Relaxed point defects in GeSe (Pnma)

Each is one defect in a periodic cell, named by the atoms that it adds and removes. Nearby atoms may have rearranged, and its site needn't be the most stable one. Unless it was free, the lattice is the bulk crystal's, which may come from another functional.

One interstitial H atom (Ge24HSe24, charge +1), loosely relaxed in r2SCAN+rVV10:
49
Lattice="0 -3.7977 -9.0932 0 -11.3931 0 -10.9571 0 -4.5466" pbc="T T T"
Se -9.378 -12.297 -11.458
Se -9.366 -8.499 -11.473
Se -9.382 -4.707 -11.458
Ge -6.91 -12.259 -10.846
Ge -6.897 -8.465 -10.834
Ge -6.925 -4.692 -10.846
Ge -1.399 -12.295 -9.489
Ge -1.389 -8.559 -9.532
Ge -1.413 -4.849 -9.476
Se -7.212 -10.375 -9.164
Se -7.226 -6.583 -9.157
Se -7.225 -2.784 -9.171
Se -3.89 -12.386 -9.057
Se -3.899 -8.592 -9.066
Se -3.921 -4.79 -9.07
Ge -9.661 -10.397 -8.56
Ge -9.682 -6.601 -8.543
Ge -9.675 -2.809 -8.549
Ge -4.262 -10.498 -7.391
Ge -4.289 -6.698 -7.396
Ge -4.275 -2.904 -7.392
Se -9.323 -12.293 -6.888
Se -9.325 -8.5 -6.879
Se -9.318 -4.701 -6.874
Se -1.73 -10.471 -6.823
Se -1.765 -6.638 -6.774
Se -1.772 -2.896 -6.771
Ge -6.852 -12.267 -6.273
Ge -6.855 -8.474 -6.26
Ge -6.839 -4.673 -6.254
Ge -1.233 -12.378 -5.187
Ge -1.228 -8.547 -5.2
Ge -1.364 -4.761 -5.073
Se -7.171 -10.383 -4.584
Se -7.179 -6.582 -4.58
Se -7.171 -2.774 -4.588
Se -3.754 -12.399 -4.479
Se -3.762 -8.548 -4.515
Se -3.821 -4.802 -4.421
Ge -9.653 -10.409 -4.053
Ge -9.659 -6.608 -4.064
Ge -9.652 -2.803 -4.063
Ge -3.688 -10.464 -3.107
Ge -4.136 -6.689 -2.714
Ge -4.151 -2.926 -2.721
H -4.892 -10.484 -2.181
Se -1.548 -10.483 -2.093
Se -1.666 -6.663 -2.131
Se -1.68 -2.87 -2.139

One interstitial H atom (Ge24HSe24, charge -1), loosely relaxed in r2SCAN+rVV10:
49
Lattice="0 -3.7977 -9.0932 0 -11.3931 0 -10.9571 0 -4.5466" pbc="T T T"
H -6.859 -10.446 -11.677
Se -9.22 -12.294 -11.509
Se -9.249 -8.615 -11.506
Se -9.199 -4.75 -11.434
Ge -6.762 -12.023 -10.889
Ge -6.809 -8.837 -10.889
Ge -6.765 -4.729 -10.644
Ge -1.312 -12.432 -9.604
Ge -1.304 -8.591 -9.624
Ge -1.346 -4.82 -9.618
Se -3.79 -12.434 -9.037
Se -7.194 -10.442 -8.957
Se -3.785 -8.656 -9.047
Se -7.21 -6.63 -9.037
Se -3.827 -4.851 -9.039
Se -7.154 -2.828 -9.031
Ge -9.632 -2.827 -8.663
Ge -9.701 -10.472 -8.562
Ge -9.675 -6.645 -8.63
Ge -4.144 -10.554 -7.363
Ge -4.15 -6.775 -7.364
Ge -4.189 -2.946 -7.376
Se -9.499 -4.698 -6.956
Se -9.4 -12.364 -6.891
Se -9.415 -8.559 -6.912
Se -1.662 -6.717 -6.756
Se -1.667 -10.528 -6.741
Ge -6.987 -4.686 -6.694
Se -1.701 -2.918 -6.746
Ge -6.895 -12.332 -6.35
Ge -6.914 -8.507 -6.446
Ge -1.323 -8.619 -5.081
Ge -1.342 -4.804 -5.077
Ge -1.368 -12.419 -5.046
Se -7.234 -6.553 -4.927
Se -7.134 -10.407 -4.674
Se -7.138 -2.891 -4.736
Se -3.849 -12.431 -4.49
Se -3.802 -8.631 -4.5
Se -3.809 -4.854 -4.49
Ge -9.634 -6.675 -4.145
Ge -9.546 -10.46 -4.022
Ge -9.531 -2.86 -4.037
Ge -4.218 -10.536 -2.821
Ge -4.066 -6.754 -2.804
Ge -4.23 -2.956 -2.815
Se -1.717 -10.525 -2.196
Se -1.616 -6.725 -2.201
Se -1.732 -2.911 -2.201

One interstitial H atom (Ge24HSe24, atomic moments summing to 0.6 μB), loosely relaxed in r2SCAN+rVV10:
49
Lattice="0 -3.7977 -9.0932 0 -11.3931 0 -10.9571 0 -4.5466" pbc="T T T"
Se -9.473 -12.305 -11.621
Se -9.312 -8.515 -11.49
Se -9.32 -4.695 -11.51
H -6.034 -12.315 -11.432
Ge -6.833 -8.472 -10.895
Ge -6.846 -4.706 -10.902
Ge -7.281 -12.295 -10.53
Ge -1.336 -12.367 -9.618
Ge -1.324 -8.559 -9.617
Ge -1.348 -4.772 -9.624
Se -7.184 -6.594 -9.203
Se -3.828 -12.385 -9.068
Se -7.163 -10.332 -9.101
Se -3.803 -8.6 -9.063
Se -3.831 -4.797 -9.089
Se -7.164 -2.862 -9.097
Ge -9.655 -6.628 -8.584
Ge -9.706 -10.392 -8.501
Ge -9.711 -2.828 -8.505
Ge -4.14 -10.502 -7.369
Ge -4.144 -6.697 -7.398
Ge -4.145 -2.897 -7.389
Se -9.256 -12.305 -6.868
Se -9.24 -8.482 -6.875
Se -9.272 -4.73 -6.887
Se -1.654 -10.474 -6.787
Se -1.66 -6.682 -6.77
Se -1.667 -2.888 -6.804
Ge -6.731 -8.477 -6.254
Ge -6.751 -4.689 -6.271
Ge -6.727 -12.282 -6.244
Ge -1.327 -12.377 -5.12
Ge -1.289 -8.574 -5.104
Ge -1.315 -4.768 -5.117
Se -7.118 -10.385 -4.586
Se -7.089 -6.585 -4.571
Se -7.108 -2.8 -4.583
Se -3.804 -12.391 -4.526
Se -3.767 -8.594 -4.495
Se -3.78 -4.805 -4.538
Ge -9.629 -10.476 -4.196
Ge -9.61 -6.55 -4.17
Ge -9.616 -2.821 -4.085
Ge -4.116 -2.913 -2.863
Ge -4.115 -10.503 -2.82
Ge -4.093 -6.695 -2.821
Se -1.638 -10.483 -2.222
Se -1.618 -6.67 -2.206
Se -1.644 -2.881 -2.222
